Relaxed crystal structures

Ti3SnO8 (Immm), relaxed in r2SCAN+rVV10:
{"group": "Immm", "cell": {"a": 6.026, "b": 6.547, "c": 6.549}, "sites": [["Ti", "2a", 0, 0, 0], ["Ti", "4f", 0.2513, 0.5, 0], ["Sn", "2b", 0, 0.5, 0.5], ["O", "4i", 0, 0, 0.3069], ["O", "4j", 0.5, 0, 0.3103], ["O", "8n", 0.2384, 0.2, 0]]}

CaTe3O8 (C2/c), relaxed in r2SCAN+rVV10:
{"group": "C2/c", "cell": {"a": 12.455, "b": 5.628, "c": 10.009, "beta": 115.64}, "sites": [["Ca", "4e", 0, 0.4406, 0.25], ["Te", "4a", 0, 0, 0], ["Te", "8f", 0.2198, 0.0847, 0.8597], ["O", "8f", 0.0817, 0.218, 0.6622], ["O", "8f", 0.1005, 0.2465, 0.1169], ["O", "8f", 0.1044, 0.0954, 0.4075], ["O", "8f", 0.185, 0.3966, 0.9097]]}

Ti3GeO8 (Immm), relaxed in r2SCAN+rVV10:
{"group": "Immm", "cell": {"a": 5.875, "b": 6.421, "c": 6.411}, "sites": [["Ti", "2a", 0, 0, 0], ["Ti", "4f", 0.2511, 0.5, 0], ["Ge", "2b", 0, 0.5, 0.5], ["O", "4i", 0, 0, 0.3034], ["O", "4j", 0.5, 0, 0.3003], ["O", "8n", 0.2582, 0.1931, 0]]}

Hf3SnO8 (Immm), relaxed in r2SCAN+rVV10:
{"group": "Immm", "cell": {"a": 6.426, "b": 6.818, "c": 6.784}, "sites": [["Hf", "2a", 0, 0, 0], ["Hf", "4f", 0.2513, 0.5, 0], ["Sn", "2b", 0, 0.5, 0.5], ["O", "4i", 0, 0, 0.305], ["O", "4j", 0.5, 0, 0.3039], ["O", "8n", 0.2522, 0.1948, 0]]}
